Relaxed point defects in TlDyP2Se6 (P21)

Each is one defect in a periodic cell, named by the atoms that it adds and removes. Nearby atoms may have rearranged, and its site needn't be the most stable one. Unless it was free, the lattice is the bulk crystal's, which may come from another functional.

One interstitial Dy atom (Dy7P12Se36Tl6, charge +2, atomic moments summing to 0.6 μB), relaxed in r2SCAN+rVV10:
61
Lattice="6.7501 7.5198 0.0135 6.5805 0 10.1815 6.9197 -7.5198 -10.1546" pbc="T T T"
P 12.466 -1.684 -8.401
Se 10.504 -3.157 -8.135
Se 6.231 -5.847 -7.396
P 11.636 0.008 -7.169
Dy 9.231 -2.11 -5.8
Tl 14.898 -0.161 -5.154
Se 11.42 -0.577 -5.055
Tl 7.861 0.637 -5.14
Tl 5.479 -3.884 -4.953
Tl 12.758 -3.826 -5
Se 9.529 -4.715 -4.897
Se 7.695 -2.153 -3.149
P 8.865 3.883 -3.01
P 9.05 -3.842 -2.949
Se 12.91 -6.054 -2.662
Se 14.274 -2.111 -2.67
Se 6.16 1.476 -2.72
Se 12.956 1.419 -2.613
Se 9.625 0.693 -1.759
P 8 2.199 -1.817
Se 10.654 4.453 -1.824
Se 10.702 -3.085 -1.703
P 14.801 2.105 -1.718
Se 16.414 0.607 -1.615
Se 5.903 -0.616 -0.26
Se 12.604 -0.642 -0.145
Se 19.466 -0.528 -0.13
Dy 8.682 -1.579 -0.005
Dy 11.548 2.126 -0.01
Dy 8.679 5.875 -0.013
Dy 11.582 -5.417 0.056
Se 14.341 -4.478 0.145
Dy 15.415 -1.733 0.067
Dy 4.727 2.099 0.089
Se 7.56 3.119 0.147
Se 14.337 3.186 0.158
P 5.462 -1.58 1.717
Se 10.625 4.415 1.706
Se 10.479 -3.092 1.771
P 12.033 -1.554 1.807
Se 2.813 0.644 1.792
Se 9.559 0.747 1.801
Se 16.299 0.536 2.02
Se 13.859 -2.567 2.522
Se 7.315 -2.279 2.588
Se 6.037 1.642 2.708
Se 12.748 1.67 2.75
Se 7.412 5.194 2.684
P 4.594 0.043 2.984
P 11.276 0.096 3.078
Se 11.054 -0.686 5.046
Tl 7.877 0.013 4.999
Se 11.108 6.841 4.995
Se 15.705 3.259 5.109
Tl 12.197 3.881 5.145
Se 9.116 3.131 5.206
P 8.797 3.806 7.212
Se 14.004 5.455 7.466
P 7.878 2.121 8.347
Se 9.493 0.621 8.418
Se 10.518 4.419 8.515

One interstitial Tl atom (Dy6P12Se36Tl7, charge +1), relaxed in r2SCAN+rVV10:
61
Lattice="6.7501 7.5198 0.0135 6.5805 0 10.1815 6.9197 -7.5198 -10.1546" pbc="T T T"
Se 10.785 -3.06 -8.395
P 12.425 -1.562 -8.351
Se 6.32 -5.797 -7.474
P 11.67 0.129 -7.09
Tl 9.373 -2.062 -5.591
Tl 14.958 -0.198 -5.231
Tl 7.651 0.442 -5.089
Tl 5.562 -3.842 -4.984
Tl 12.627 -3.817 -4.967
Se 11.729 -0.46 -5.016
Se 9.486 -4.87 -4.732
P 8.875 3.859 -3.062
P 8.996 -3.884 -2.874
Se 7.555 -2.25 -2.83
Se 14.237 -2.091 -2.704
Se 12.904 -6.069 -2.63
Se 12.96 1.429 -2.591
Se 6.087 1.529 -2.628
Se 9.586 0.662 -1.798
P 8.003 2.199 -1.834
Se 10.637 4.442 -1.825
Se 10.681 -3.116 -1.666
Se 16.411 0.574 -1.553
P 14.793 2.07 -1.642
Se 5.886 -0.628 -0.24
Se 12.54 -0.632 -0.215
Se 19.41 -0.615 -0.144
Dy 8.642 -1.664 -0.031
Dy 15.359 -1.681 0.039
Dy 4.8 2.118 0.017
Dy 11.507 2.108 -0.02
Dy 8.697 5.889 -0.049
Dy 11.575 -5.42 0.095
Se 14.369 -4.421 0.145
Se 7.6 3.149 0.128
Se 14.321 3.097 0.258
P 5.457 -1.583 1.733
P 12.047 -1.609 1.729
Se 10.597 4.431 1.708
Se 10.474 -3.131 1.78
Se 2.851 0.682 1.782
Se 9.516 0.687 1.75
Se 16.371 0.656 2.014
Se 13.894 -2.385 2.531
Se 7.291 -2.304 2.62
Se 7.344 5.15 2.6
Se 12.692 1.638 2.706
Se 6.051 1.669 2.688
P 11.247 0.039 2.997
P 4.629 0.06 2.986
Se 11.013 -0.713 4.986
Tl 7.87 0.042 4.97
Se 11.189 6.831 4.993
Se 9.077 3.165 5.149
Se 15.753 3.181 5.106
Tl 12.207 3.825 5.14
P 8.767 3.837 7.158
Se 14.028 5.455 7.421
P 7.868 2.16 8.338
Se 9.49 0.666 8.405
Se 10.473 4.453 8.456

One interstitial Tl atom (Dy6P12Se36Tl7, charge +3), loosely relaxed in r2SCAN+rVV10:
61
Lattice="6.7501 7.5198 0.0135 6.5805 0 10.1815 6.9197 -7.5198 -10.1546" pbc="T T T"
Se 10.788 -2.999 -8.439
P 12.453 -1.494 -8.358
Se 6.327 -5.75 -7.428
P 11.618 0.227 -7.195
Tl 9.735 -2.319 -5.776
Se 11.514 -0.418 -5.081
Tl 14.884 -0.246 -5.145
Tl 7.817 0.306 -5.122
Tl 12.709 -3.98 -4.982
Tl 5.485 -3.769 -4.941
Se 9.214 -4.773 -4.841
P 8.874 3.838 -3.035
P 8.886 -3.787 -2.868
Se 7.486 -2.165 -2.821
Se 14.213 -2.113 -2.731
Se 6.15 1.458 -2.655
Se 12.915 -6.085 -2.632
Se 12.889 1.422 -2.571
Se 10.654 -3.077 -1.752
P 8.021 2.174 -1.808
Se 10.645 4.441 -1.82
Se 16.402 0.631 -1.661
Se 9.618 0.651 -1.747
P 14.746 2.088 -1.679
Se 5.868 -0.686 -0.211
Se 12.579 -0.634 -0.169
Se 19.43 -0.572 -0.152
Dy 8.722 5.881 -0.056
Dy 11.587 -5.359 0.031
Dy 8.655 -1.642 0.009
Dy 15.377 -1.638 -0.028
Dy 4.843 2.042 -0.015
Dy 11.491 2.127 0.038
Se 14.368 -4.399 0.14
Se 7.601 3.121 0.153
Se 14.321 3.107 0.239
Se 10.559 -3.109 1.795
P 5.433 -1.611 1.776
P 12.115 -1.566 1.804
Se 2.836 0.699 1.758
Se 9.55 0.689 1.823
Se 10.566 4.415 1.753
Se 16.36 0.76 1.901
Se 14.017 -2.362 2.57
Se 7.277 -2.335 2.651
Se 6.053 1.62 2.691
Se 7.318 5.198 2.676
Se 12.746 1.663 2.758
P 4.576 0.054 2.988
P 11.299 0.077 3.06
Tl 7.93 -0.067 4.99
Se 11.033 6.863 5.007
Se 11.066 -0.678 5.052
Se 9.026 3.121 5.142
Se 15.719 3.152 5.126
Tl 12.209 3.803 5.188
P 8.766 3.809 7.157
Se 14.016 5.428 7.45
P 7.881 2.144 8.347
Se 9.49 0.646 8.387
Se 10.485 4.437 8.432

One interstitial Tl atom (Dy6P12Se36Tl7, charge -1), loosely relaxed in r2SCAN+rVV10:
61
Lattice="6.7501 7.5198 0.0135 6.5805 0 10.1815 6.9197 -7.5198 -10.1546" pbc="T T T"
Se 10.595 -3.38 -8.638
P 12.55 -1.525 -8.545
Tl 8.829 -5.154 -7.378
Se 5.868 -5.611 -7.32
P 11.584 -0.02 -7.203
Tl 12.473 -3.642 -5.153
Se 11.279 -0.708 -5.189
Tl 8.182 -0.034 -5.138
Tl 14.647 0.058 -5.128
Tl 5.653 -3.64 -4.798
Se 9.363 -4.415 -4.714
P 8.914 3.77 -3.023
Se 12.793 -5.901 -2.813
P 8.985 -3.616 -2.779
Se 14.211 -1.993 -2.801
Se 6.211 1.383 -2.681
Se 7.508 -2.059 -2.604
Se 12.94 1.534 -2.534
P 8.06 2.1 -1.794
Se 10.641 4.429 -1.769
Se 9.711 0.632 -1.699
Se 16.389 0.663 -1.684
P 14.817 2.203 -1.657
Se 10.713 -2.984 -1.548
Se 6.047 -0.64 -0.124
Se 12.659 -0.623 -0.068
Se 19.712 -0.201 -0.127
Dy 4.772 2.112 -0.075
Dy 8.587 5.687 -0.074
Se 14.099 -4.266 0.022
Dy 15.476 -1.714 0.007
Dy 11.424 -5.363 0.088
Dy 8.727 -1.6 0.118
Dy 11.621 2.084 0.088
Se 7.604 2.985 0.201
Se 14.392 3.116 0.32
Se 3.067 0.254 1.271
Se 10.7 4.326 1.716
P 5.554 -1.671 1.79
Se 16.333 0.517 1.794
Se 10.547 -3.021 1.888
P 12.177 -1.556 1.903
Se 9.602 0.754 1.873
Se 14.042 -2.274 2.735
Se 7.458 5.308 2.665
Se 7.357 -2.34 2.774
Se 5.836 1.648 2.767
Se 12.837 1.625 2.855
P 4.557 -0.088 2.969
P 11.326 0.096 3.14
Se 10.858 6.732 4.941
Se 10.96 -0.625 5.113
Tl 7.759 0.079 5.063
Se 8.97 3.122 5.081
Se 15.862 3.056 5.181
Tl 12.125 3.699 5.199
P 8.693 3.899 7.061
Se 13.988 5.31 7.446
P 7.719 2.273 8.253
Se 10.46 4.473 8.285
Se 9.329 0.737 8.378

One interstitial Tl atom (Dy6P12Se36Tl7, charge -3), relaxed in r2SCAN+rVV10:
61
Lattice="6.7501 7.5198 0.0135 6.5805 0 10.1815 6.9197 -7.5198 -10.1546" pbc="T T T"
Se 10.915 -3.085 -8.426
P 12.531 -1.574 -8.447
Se 7.913 -3.14 -7.745
Se 6.218 -5.802 -7.354
P 11.628 0.01 -7.164
Se 11.468 -0.866 -5.203
Tl 12.463 -3.887 -5.131
Tl 14.738 0.052 -5.065
Tl 5.456 -3.583 -4.971
Se 9.292 -4.465 -4.94
Tl 9.163 0.441 -3.798
P 8.649 3.992 -3.159
P 8.989 -3.818 -2.939
Se 12.8 -6.076 -2.754
Se 5.998 1.523 -2.771
Se 7.558 -2.183 -2.714
Se 14.1 -2.123 -2.675
Se 12.923 1.417 -2.519
P 7.924 2.3 -1.95
Se 10.489 4.411 -1.935
P 14.799 2.099 -1.693
Se 10.681 -3.256 -1.641
Se 16.392 0.577 -1.6
Se 10.236 0.021 -1.26
Se 5.866 -0.592 -0.312
Se 19.437 -0.511 -0.21
Dy 4.744 2.137 -0.17
Dy 8.674 5.956 -0.195
Se 7.363 3.392 -0.055
Dy 11.566 -5.392 0.107
Se 14.389 -4.549 0.076
Dy 15.458 -1.872 0.111
Dy 8.665 -1.688 0.069
Dy 11.544 1.967 0.121
Se 14.341 3.037 0.262
Se 13.013 -0.559 0.374
Se 10.519 4.463 1.549
P 5.384 -1.567 1.647
Se 2.763 0.744 1.586
Se 10.582 -3.043 1.782
Se 9.253 0.881 1.849
Se 16.385 0.576 1.88
P 12.228 -1.554 2.239
Se 5.957 1.654 2.533
Se 7.447 5.31 2.64
Se 7.139 -2.318 2.668
P 4.485 0.087 2.844
Se 12.434 1.791 2.943
P 10.977 0.119 3.029
Tl 14.276 -0.637 3.989
Tl 7.71 0.159 4.825
Se 10.948 6.899 4.847
Se 8.984 3.237 5.042
Se 15.629 3.342 4.998
Se 10.683 -0.617 5.052
Tl 12.085 3.859 5.26
P 8.632 3.835 7.071
Se 13.946 5.729 7.266
Se 9.469 0.65 8.219
P 7.798 2.092 8.192
Se 10.416 4.427 8.286

One interstitial Tl atom (Dy6P12Se36Tl7, charge +2, atomic moments summing to 0.7 μB), relaxed in r2SCAN+rVV10:
61
Lattice="6.7501 7.5198 0.0135 6.5805 0 10.1815 6.9197 -7.5198 -10.1546" pbc="T T T"
Se 10.784 -3.054 -8.363
P 12.433 -1.565 -8.353
Se 6.327 -5.792 -7.458
P 11.661 0.143 -7.138
Tl 9.382 -2.016 -5.54
Tl 14.934 -0.224 -5.19
Tl 7.636 0.47 -5.098
Tl 12.629 -3.866 -4.975
Tl 5.519 -3.832 -4.969
Se 11.691 -0.464 -5.039
Se 9.399 -4.792 -4.813
P 8.876 3.849 -3.056
P 8.971 -3.868 -2.879
Se 7.538 -2.238 -2.84
Se 14.249 -2.092 -2.712
Se 12.909 -6.075 -2.63
Se 12.944 1.418 -2.59
Se 6.106 1.516 -2.639
Se 9.595 0.647 -1.797
P 8.014 2.189 -1.828
Se 10.646 4.44 -1.838
Se 10.676 -3.107 -1.695
P 14.785 2.064 -1.658
Se 16.422 0.589 -1.584
Se 5.881 -0.637 -0.235
Se 12.575 -0.643 -0.188
Se 19.41 -0.619 -0.145
Dy 8.705 5.884 -0.058
Dy 8.649 -1.654 -0.016
Dy 15.393 -1.677 0.028
Dy 4.801 2.109 0.017
Dy 11.504 2.114 -0.021
Dy 11.584 -5.41 0.079
Se 14.364 -4.411 0.14
Se 7.603 3.135 0.134
Se 14.33 3.099 0.243
P 5.456 -1.59 1.739
Se 10.595 4.427 1.709
Se 10.51 -3.123 1.786
P 12.085 -1.6 1.764
Se 2.845 0.693 1.769
Se 9.539 0.689 1.765
Se 16.365 0.678 1.992
Se 13.945 -2.413 2.551
Se 7.289 -2.315 2.629
Se 7.351 5.164 2.62
Se 12.707 1.648 2.718
Se 6.056 1.651 2.693
P 11.266 0.047 3.017
P 4.608 0.062 2.974
Se 11.03 -0.705 5.011
Tl 7.885 0.006 4.982
Se 11.111 6.849 4.992
Se 9.064 3.139 5.147
Se 15.734 3.158 5.107
Tl 12.196 3.836 5.148
P 8.774 3.822 7.155
Se 14.027 5.444 7.424
P 7.873 2.154 8.34
Se 9.491 0.658 8.396
Se 10.483 4.449 8.448

One interstitial P atom (Dy6P13Se36Tl6, charge +1), relaxed in r2SCAN+rVV10:
61
Lattice="6.7501 7.5198 0.0135 6.5805 0 10.1815 6.9197 -7.5198 -10.1546" pbc="T T T"
Se 10.796 -3.162 -8.417
P 12.359 -1.614 -8.396
Se 6.059 -5.92 -7.396
P 11.427 -0.035 -7.137
Se 8.41 -4.712 -5.846
Tl 14.76 -0.139 -5.156
Tl 12.972 -3.831 -5.107
Se 11.217 -0.837 -5.147
Tl 8.051 0.019 -5.143
Tl 5.427 -3.727 -4.886
P 9.996 -3.936 -4.722
P 8.877 3.804 -3.022
P 9.043 -3.568 -2.81
Se 7.487 -2.087 -2.723
Se 14.269 -2.092 -2.718
Se 12.874 -6.008 -2.604
Se 6.172 1.423 -2.648
Se 12.939 1.49 -2.608
P 8.027 2.149 -1.783
P 14.82 2.18 -1.774
Se 10.637 4.427 -1.791
Se 9.653 0.655 -1.687
Se 16.425 0.673 -1.726
Se 10.702 -2.96 -1.499
Se 5.88 -0.688 -0.183
Se 19.374 -0.603 -0.157
Se 12.676 -0.605 -0.1
Dy 8.683 5.865 -0.05
Dy 15.452 -1.668 0.018
Dy 4.832 2.055 -0.011
Dy 11.522 -5.402 0.098
Dy 8.655 -1.613 0.12
Dy 11.575 2.114 0.055
Se 14.332 -4.396 0.207
Se 7.594 3.107 0.169
Se 14.384 3.117 0.199
Se 2.845 0.636 1.68
Se 10.563 4.388 1.741
P 5.418 -1.624 1.793
Se 16.267 0.618 1.819
Se 9.597 0.712 1.847
Se 10.597 -3.072 1.903
P 12.191 -1.559 1.867
Se 7.336 5.245 2.593
Se 7.262 -2.335 2.688
Se 14.073 -2.268 2.691
Se 6.033 1.582 2.695
Se 12.781 1.701 2.806
P 4.538 0.038 2.997
P 11.342 0.105 3.1
Tl 7.867 -0.022 5.023
Se 10.958 6.863 5.003
Se 11.039 -0.628 5.083
Se 9.16 3.054 5.21
Se 15.692 3.09 5.155
Tl 12.252 3.787 5.234
P 8.796 3.805 7.186
Se 14.026 5.403 7.466
Se 9.438 0.657 8.412
P 7.842 2.18 8.394
Se 10.507 4.434 8.442

One interstitial P atom (Dy6P13Se36Tl6, charge +3), loosely relaxed in r2SCAN+rVV10:
61
Lattice="6.7501 7.5198 0.0135 6.5805 0 10.1815 6.9197 -7.5198 -10.1546" pbc="T T T"
Se 10.697 -3.151 -8.285
P 12.327 -1.658 -8.287
Se 6.154 -5.943 -7.204
P 11.452 0.001 -7.087
P 9.318 -2.19 -5.435
Tl 7.807 0.508 -5.288
Tl 14.941 -0.146 -5.128
Se 9.729 -4.508 -4.976
Tl 12.902 -3.93 -4.976
Tl 5.379 -3.711 -4.994
Se 11.214 -0.847 -4.969
Se 7.934 -2.064 -3.515
P 8.83 3.857 -3.002
P 9.132 -3.87 -2.917
Se 14.232 -2.121 -2.655
Se 6.125 1.462 -2.685
Se 12.885 1.454 -2.684
Se 12.849 -6.098 -2.506
P 14.728 2.108 -1.779
P 7.973 2.174 -1.804
Se 10.612 4.455 -1.806
Se 9.585 0.655 -1.723
Se 10.682 -3.074 -1.6
Se 16.358 0.63 -1.61
Se 5.934 -0.707 -0.259
Se 19.304 -0.658 -0.059
Se 12.518 -0.641 -0.145
Dy 4.802 2.032 0.017
Dy 11.477 2.138 -0.009
Dy 8.64 5.872 -0.004
Dy 15.33 -1.719 0.082
Se 14.274 3.245 0.071
Dy 11.542 -5.444 0.167
Dy 8.729 -1.532 0.207
Se 7.564 3.108 0.16
Se 14.306 -4.462 0.281
P 5.435 -1.626 1.73
Se 10.553 4.413 1.729
P 12.067 -1.588 1.823
Se 2.825 0.66 1.789
Se 10.492 -3.124 1.886
Se 9.531 0.76 1.868
Se 16.255 0.636 1.96
Se 7.265 -2.359 2.636
Se 13.915 -2.332 2.649
Se 6.063 1.6 2.677
Se 7.286 5.182 2.69
Se 12.713 1.7 2.751
P 4.599 0.037 2.981
P 11.279 0.084 3.077
Tl 7.857 -0.022 5.041
Se 11.09 6.884 5.012
Se 11.045 -0.613 5.079
Se 15.665 3.205 5.129
Tl 12.169 3.866 5.223
Se 9.116 3.062 5.277
P 8.753 3.781 7.266
Se 13.967 5.433 7.493
Se 9.434 0.619 8.455
P 7.824 2.124 8.46
Se 10.454 4.41 8.552

One interstitial P atom (Dy6P13Se36Tl6, charge +5), loosely relaxed in r2SCAN+rVV10:
61
Lattice="6.7501 7.5198 0.0135 6.5805 0 10.1815 6.9197 -7.5198 -10.1546" pbc="T T T"
Se 10.812 -3.083 -8.286
P 12.434 -1.593 -8.239
Se 6.135 -5.724 -7.208
P 11.519 0.039 -6.989
Tl 14.969 -0.324 -5.171
Tl 8.106 -0.063 -5.19
Se 8.977 -4.486 -4.957
Tl 12.523 -3.874 -4.977
Se 11.249 -0.686 -5.007
P 6.726 -4.173 -4.34
Se 7.229 -2.382 -2.973
P 9.053 -3.683 -2.86
P 8.875 3.829 -2.917
Se 13.114 1.554 -2.836
Se 14.225 -2.134 -2.632
Se 6.145 1.431 -2.598
Se 12.973 -6.075 -2.542
Se 10.729 -2.874 -1.825
P 8.006 2.13 -1.752
Se 10.715 4.389 -1.82
Se 2.969 0.649 -1.719
Se 9.602 0.585 -1.701
Se 16.492 0.644 -1.684
P 14.943 2.161 -1.633
Se 5.845 -0.679 -0.165
Se 12.784 -0.465 -0.146
Se 19.465 -0.646 -0.024
Dy 8.754 5.894 0.044
Dy 11.744 -5.505 0.072
Dy 15.54 -1.678 0.07
Dy 4.829 2.13 0.077
Dy 8.572 -1.474 0.215
Dy 11.412 2.175 0.174
Se 7.666 3.105 0.207
Se 14.329 3.16 0.246
Se 14.454 -4.441 0.266
Se 10.692 -3.023 1.474
P 5.449 -1.605 1.841
P 12.333 -1.482 1.756
Se 10.573 4.425 1.847
Se 2.861 0.704 1.858
Se 9.571 0.711 1.941
Se 16.41 0.702 1.885
Se 7.304 -2.36 2.696
Se 14.066 -2.326 2.7
Se 6.125 1.616 2.738
Se 7.349 5.119 2.73
Se 12.762 1.687 2.899
P 4.629 0.085 3.06
P 11.368 0.06 3.069
Tl 11.043 -3.615 4.181
Se 11.126 -0.929 5.019
Se 4.389 -0.591 5.086
Tl 7.839 0.009 5.084
Se 15.529 2.993 5.204
Se 9.023 3.112 5.211
Tl 12.093 3.84 5.332
P 8.786 3.815 7.227
Se 14.064 5.436 7.527
P 7.94 2.145 8.445
Se 10.54 4.468 8.444

One interstitial P atom (Dy6P13Se36Tl6, charge -1), loosely relaxed in r2SCAN+rVV10:
61
Lattice="6.7501 7.5198 0.0135 6.5805 0 10.1815 6.9197 -7.5198 -10.1546" pbc="T T T"
Se 10.764 -3.138 -8.56
P 12.331 -1.591 -8.426
Se 6.051 -5.937 -7.329
P 11.319 -0.026 -7.225
Se 10.645 -1.198 -5.583
Tl 15.018 0.137 -5.279
Tl 7.939 0.177 -5.098
Se 9.257 -4.334 -4.965
Tl 5.769 -3.798 -4.896
Tl 12.489 -3.772 -4.906
Se 12.516 0.266 -3.575
P 9.001 -3.623 -2.958
P 8.944 3.904 -2.958
Se 14.287 -2.057 -2.851
Se 7.611 -1.973 -2.702
Se 12.942 -6.064 -2.608
Se 6.204 1.508 -2.582
P 12.809 2.015 -2.321
Se 16.355 0.716 -1.78
Se 10.752 -3.031 -1.709
Se 2.915 0.628 -1.681
Se 9.709 0.776 -1.672
P 8.074 2.237 -1.735
P 14.796 2.3 -1.717
Se 10.626 4.59 -1.653
Se 19.413 -0.585 -0.173
Se 12.652 -0.521 -0.16
Dy 15.41 -1.628 -0.096
Se 5.982 -0.598 -0.115
Dy 11.566 -5.395 0.015
Dy 8.798 -1.566 0.025
Dy 4.866 2.109 0.024
Dy 8.65 5.93 0.074
Se 14.355 -4.384 0.186
Dy 11.573 2.234 0.173
Se 7.626 3.177 0.224
Se 14.414 3.306 0.243
Se 16.291 0.713 1.622
Se 10.672 -3.047 1.785
P 12.265 -1.519 1.796
Se 2.904 0.719 1.821
P 5.52 -1.531 1.856
Se 9.615 0.726 1.879
Se 10.615 4.525 1.861
Se 14.122 -2.228 2.634
Se 7.349 -2.277 2.733
Se 7.229 5.253 2.694
Se 6.083 1.732 2.77
Se 12.807 1.732 2.806
P 4.672 0.12 3.079
P 11.392 0.098 3.076
Se 11.126 -0.675 5.047
Tl 7.944 0.001 5.036
Se 4.476 -0.635 5.066
Se 9.099 3.038 5.147
Se 15.892 3.198 5.244
Tl 12.217 3.792 5.247
P 8.789 3.786 7.134
Se 14.037 5.453 7.497
P 7.901 2.166 8.388
Se 10.51 4.412 8.394

One interstitial P atom (Dy6P13Se36Tl6, charge -3), loosely relaxed in r2SCAN+rVV10:
61
Lattice="6.7501 7.5198 0.0135 6.5805 0 10.1815 6.9197 -7.5198 -10.1546" pbc="T T T"
P 12.218 -1.571 -8.709
Se 10.435 -3.455 -8.356
P 8.858 -5.054 -7.582
Se 6.277 -5.936 -7.409
P 11.51 -0.03 -7.244
Se 9.383 -5.078 -5.431
Tl 15.201 -0.512 -5.395
Se 11.225 -0.795 -5.252
Tl 12.301 -3.797 -5.235
Tl 8.134 -0.008 -5.086
Tl 5.841 -3.869 -4.964
P 8.985 3.752 -2.984
P 9.088 -3.643 -2.925
Se 12.839 -5.848 -2.791
Se 14.23 -1.896 -2.692
Se 7.524 -2.09 -2.647
Se 6.202 1.388 -2.601
Se 12.944 1.498 -2.533
P 8.063 2.121 -1.746
P 14.832 2.264 -1.726
Se 10.669 4.451 -1.704
Se 9.679 0.624 -1.615
Se 16.411 0.716 -1.647
Se 10.631 -2.986 -1.405
Se 19.482 -0.337 -0.323
Se 12.648 -0.564 -0.06
Dy 8.577 5.884 -0.094
Se 14.142 -4.21 -0.004
Se 5.847 -0.631 -0.022
Dy 4.748 2.056 0.014
Dy 11.509 -5.344 0.096
Dy 15.452 -1.626 0.075
Dy 11.569 2.156 0.111
Dy 8.576 -1.652 0.164
Se 7.577 3.124 0.188
Se 14.32 3.155 0.271
Se 2.638 0.72 1.21
Se 16.285 0.703 1.821
Se 10.526 4.445 1.776
P 12.176 -1.528 1.903
Se 9.57 0.726 1.892
Se 10.597 -3.061 1.959
P 5.325 -1.487 2.024
Se 7.152 5.2 2.402
Se 14.053 -2.207 2.722
Se 7.229 -2.301 2.775
Se 5.925 1.561 2.78
Se 12.77 1.69 2.816
P 11.323 0.106 3.135
P 4.4 0.024 3.473
Tl 7.867 0.146 4.981
Se 11.082 -0.679 5.1
Se 9.035 3.411 5.099
Se 15.956 3.036 5.222
Tl 12.236 3.659 5.276
Se 11.659 6.637 5.424
P 8.719 4.012 7.133
Se 14.094 5.33 7.396
Se 9.375 0.79 8.174
P 7.773 2.33 8.24
Se 10.463 4.478 8.462

One interstitial P atom (Dy6P13Se36Tl6, charge +2, atomic moments summing to 0.6 μB), loosely relaxed in r2SCAN+rVV10:
61
Lattice="6.7501 7.5198 0.0135 6.5805 0 10.1815 6.9197 -7.5198 -10.1546" pbc="T T T"
Se 10.746 -3.139 -8.389
P 12.371 -1.647 -8.338
Se 6.184 -5.909 -7.272
P 11.499 0.023 -7.151
P 9.363 -2.033 -5.507
Tl 14.955 -0.079 -5.147
Tl 7.726 0.388 -5.112
Se 9.468 -4.278 -4.968
Tl 12.759 -3.955 -4.98
Tl 5.524 -3.673 -4.961
Se 11.304 -0.837 -5.048
P 8.873 3.847 -3.009
P 8.944 -3.696 -2.83
Se 7.49 -2.118 -2.739
Se 14.231 -2.121 -2.718
Se 12.906 1.457 -2.669
Se 6.117 1.472 -2.613
Se 12.879 -6.106 -2.548
P 14.763 2.093 -1.762
P 8.004 2.179 -1.789
Se 10.627 4.45 -1.772
Se 10.678 -3.064 -1.651
Se 16.401 0.621 -1.671
Se 9.603 0.659 -1.741
Se 5.849 -0.683 -0.178
Se 12.571 -0.636 -0.182
Se 19.373 -0.641 -0.103
Dy 15.363 -1.695 0.02
Dy 4.8 2.061 0.039
Dy 11.499 2.114 0.007
Dy 8.679 5.867 0.002
Dy 11.55 -5.436 0.114
Dy 8.628 -1.646 0.052
Se 14.326 -4.442 0.227
Se 7.581 3.118 0.175
Se 14.327 3.074 0.182
Se 10.519 -3.131 1.813
P 5.419 -1.638 1.795
P 12.099 -1.602 1.774
Se 2.826 0.665 1.824
Se 9.532 0.684 1.796
Se 10.549 4.393 1.769
Se 16.282 0.643 1.923
Se 7.268 -2.379 2.649
Se 13.968 -2.327 2.599
Se 6.064 1.588 2.705
Se 12.711 1.672 2.733
Se 7.293 5.18 2.702
P 4.592 0.031 3.03
P 11.28 0.059 3.023
Se 11.045 -0.64 5.035
Tl 7.885 -0.065 5.019
Se 11.086 6.869 5.059
Se 9.071 3.061 5.205
Se 15.768 3.182 5.155
Tl 12.174 3.812 5.219
P 8.75 3.783 7.197
Se 14.002 5.421 7.487
P 7.847 2.131 8.416
Se 9.461 0.629 8.455
Se 10.46 4.41 8.475

One interstitial P atom (Dy6P13Se36Tl6, charge -2, atomic moments summing to 0.6 μB), loosely relaxed in r2SCAN+rVV10:
61
Lattice="6.7501 7.5198 0.0135 6.5805 0 10.1815 6.9197 -7.5198 -10.1546" pbc="T T T"
P 12.328 -1.559 -8.508
Se 10.65 -3.194 -8.417
P 8.902 -5.052 -7.588
Se 6.264 -5.892 -7.392
P 11.507 0.017 -7.156
Se 9.445 -5.11 -5.506
Tl 12.335 -3.817 -5.157
Se 11.228 -0.758 -5.187
Tl 15.247 -0.469 -5.248
Tl 8.079 -0.029 -5.072
Tl 5.751 -3.788 -4.938
P 8.969 3.763 -3.004
P 9.049 -3.628 -2.947
Se 12.816 -5.956 -2.705
Se 14.159 -1.955 -2.702
Se 7.499 -2.079 -2.619
Se 6.205 1.398 -2.596
Se 12.935 1.519 -2.556
P 8.073 2.13 -1.755
Se 16.378 0.727 -1.66
P 14.807 2.288 -1.733
Se 10.676 4.451 -1.744
Se 9.677 0.626 -1.629
Se 10.616 -3.008 -1.44
Se 19.361 -0.507 -0.263
Se 12.627 -0.568 -0.079
Dy 8.613 5.88 -0.129
Se 14.156 -4.216 0
Dy 15.412 -1.596 0.011
Se 5.872 -0.628 -0.023
Dy 4.789 2.065 -0.02
Dy 11.514 -5.36 0.082
Dy 11.563 2.152 0.107
Dy 8.593 -1.661 0.163
Se 7.6 3.12 0.18
Se 14.316 3.138 0.282
Se 2.63 0.752 1.172
Se 16.316 0.703 1.845
Se 10.544 4.453 1.757
Se 10.608 -3.072 1.95
P 12.176 -1.533 1.892
Se 9.573 0.721 1.887
P 5.352 -1.491 2.01
Se 7.267 5.225 2.484
Se 14.061 -2.212 2.697
Se 7.245 -2.321 2.767
Se 5.921 1.587 2.779
Se 12.776 1.68 2.812
P 11.325 0.102 3.128
P 4.399 0.021 3.423
Tl 7.869 0.103 4.954
Se 11.081 -0.665 5.103
Se 8.972 3.358 5.076
Se 15.911 3.031 5.203
Tl 12.189 3.647 5.255
Se 11.604 6.633 5.391
P 8.669 3.968 7.104
Se 14.077 5.336 7.381
Se 9.388 0.766 8.155
P 7.771 2.284 8.253
Se 10.418 4.476 8.399
